Relaxed surfaces of MnInPd4 (P21/m)

Miller indices refer to the conventional cell with roughly a = 5.5 Å, b = 4.1 Å, c = 8.2 Å, beta = 90.5°. A slab's termination, or an adsorbate's site, needn't be the most stable one. Unless it was free, the lattice is the bulk crystal's, which may come from another functional.

A (013) slab with O added as an adsorbate (8 In, 8 Mn, 1 O and 32 Pd atoms, net moment 0.1 μB), relaxed in RPBE with the first 24 atoms held:
49
Lattice="5.6708 0 0 0.0897 15.0449 0 0 0 21.6118" pbc="T T F"
In 4.772 14.775 5.715
Pd 3.701 2.376 6.05
In 0.898 2.51 6.007
Pd 3.301 12.28 6.004
Pd 1.981 14.949 6.026
Pd 5.115 4.887 6.14
Pd 4.816 9.755 6.057
Pd 0.51 12.391 6.125
Mn 3.683 7.281 6.192
Mn 1.937 9.902 6.226
Pd 2.322 4.97 6.273
Pd 0.866 7.403 6.271
Pd 5.141 1.401 8.279
Pd 3.256 8.813 8.31
In 4.739 11.364 8.253
Pd 3.754 13.978 8.288
Pd 2.345 1.523 8.437
Mn 3.664 3.888 8.356
Pd 4.837 6.346 8.423
Pd 1.983 11.463 8.426
In 0.989 14.06 8.413
Pd 0.804 3.945 8.488
Mn 1.969 6.422 8.545
Pd 0.482 8.959 8.534
Mn 3.71 0.462 10.574
Pd 4.878 2.943 10.611
Pd 5.253 12.972 10.574
Pd 0.87 0.542 10.702
Pd 3.332 5.369 10.671
In 4.759 7.881 10.692
Pd 3.767 10.495 10.711
Mn 2.017 3.003 10.752
Pd 0.531 5.49 10.829
Pd 1.999 7.956 10.81
Pd 2.471 13.126 10.751
In 1.016 10.579 10.866
Pd 3.381 1.946 12.827
Pd 5.005 14.61 12.803
Pd 0.592 2.046 12.957
Pd 5.23 9.537 12.972
Mn 3.816 12.082 12.968
Mn 2.158 14.648 12.985
In 4.787 4.389 13.097
Pd 1.987 4.534 13.061
Pd 3.79 6.991 13.088
Pd 2.437 9.603 13.105
Pd 0.833 12.131 13.075
In 0.99 7.157 13.384
O 2.654 13.15 13.975

A (013) slab with CO added as an adsorbate (1 C, 8 In, 8 Mn, 1 O and 32 Pd atoms, net moment 0.1 μB), relaxed in RPBE with the first 24 atoms held:
50
Lattice="5.6708 0 0 0.0897 15.0449 0 0 0 21.6118" pbc="T T F"
In 4.772 14.775 5.715
Pd 3.701 2.376 6.05
In 0.898 2.51 6.007
Pd 3.301 12.28 6.004
Pd 1.981 14.949 6.026
Pd 5.115 4.887 6.14
Pd 4.816 9.755 6.057
Pd 0.51 12.391 6.125
Mn 3.683 7.281 6.192
Mn 1.937 9.902 6.226
Pd 2.322 4.97 6.273
Pd 0.866 7.403 6.271
Pd 5.141 1.401 8.279
Pd 3.256 8.813 8.31
In 4.739 11.364 8.253
Pd 3.754 13.978 8.288
Pd 2.345 1.523 8.437
Mn 3.664 3.888 8.356
Pd 4.837 6.346 8.423
Pd 1.983 11.463 8.426
In 0.989 14.06 8.413
Pd 0.804 3.945 8.488
Mn 1.969 6.422 8.545
Pd 0.482 8.959 8.534
Mn 3.708 0.472 10.566
Pd 4.879 2.946 10.624
Pd 5.274 12.967 10.591
Pd 0.841 0.542 10.686
Pd 3.336 5.372 10.677
In 4.784 7.88 10.694
Pd 3.781 10.456 10.728
Mn 2.017 3.001 10.751
Pd 0.539 5.493 10.832
Pd 2.018 7.969 10.835
In 1.012 10.561 10.843
Pd 2.489 13.111 10.798
Pd 3.376 1.933 12.839
Pd 4.932 14.555 12.837
Mn 3.821 12.105 12.876
Mn 2.106 14.684 12.911
Pd 0.581 2.021 12.971
In 4.787 4.396 13.102
Pd 1.994 4.508 13.061
Pd 3.797 7.039 13.088
Pd 0.944 12.16 13.096
Pd 5.242 9.623 13.15
Pd 2.407 9.68 13.234
In 0.983 7.116 13.368
C 0.981 10.588 14.497
O 0.949 10.619 15.682

A (013) slab (8 In, 8 Mn and 32 Pd atoms), relaxed in RPBE with the first 24 atoms held:
48
Lattice="5.6708 0 0 0.0897 15.0449 0 0 0 21.6118" pbc="T T F"
In 4.772 14.775 5.715
Pd 3.701 2.376 6.05
In 0.898 2.51 6.007
Pd 3.301 12.28 6.004
Pd 1.981 14.949 6.026
Pd 5.115 4.887 6.14
Pd 4.816 9.755 6.057
Pd 0.51 12.391 6.125
Mn 3.683 7.281 6.192
Mn 1.937 9.902 6.226
Pd 2.322 4.97 6.273
Pd 0.866 7.403 6.271
Pd 5.141 1.401 8.279
Pd 3.256 8.813 8.31
In 4.739 11.364 8.253
Pd 3.754 13.978 8.288
Pd 2.345 1.523 8.437
Mn 3.664 3.888 8.356
Pd 4.837 6.346 8.423
Pd 1.983 11.463 8.426
In 0.989 14.06 8.413
Pd 0.804 3.945 8.488
Mn 1.969 6.422 8.545
Pd 0.482 8.959 8.534
Mn 3.701 0.466 10.57
Pd 4.864 2.941 10.622
Pd 5.278 12.974 10.579
Pd 0.833 0.54 10.69
Pd 3.325 5.365 10.676
In 4.768 7.871 10.697
Pd 3.782 10.47 10.687
Mn 2.003 2.998 10.758
Pd 0.528 5.483 10.834
Pd 2.003 7.952 10.824
Pd 2.504 13.119 10.797
In 1.027 10.57 10.861
Pd 3.353 1.919 12.841
Pd 4.891 14.527 12.841
Mn 3.824 12.031 12.889
Mn 2.077 14.65 12.919
Pd 0.558 2 12.97
Pd 5.256 9.539 12.991
In 4.777 4.375 13.105
Pd 1.975 4.511 13.065
Pd 3.787 6.985 13.09
Pd 2.464 9.651 13.108
Pd 0.945 12.176 13.058
In 0.995 7.155 13.398
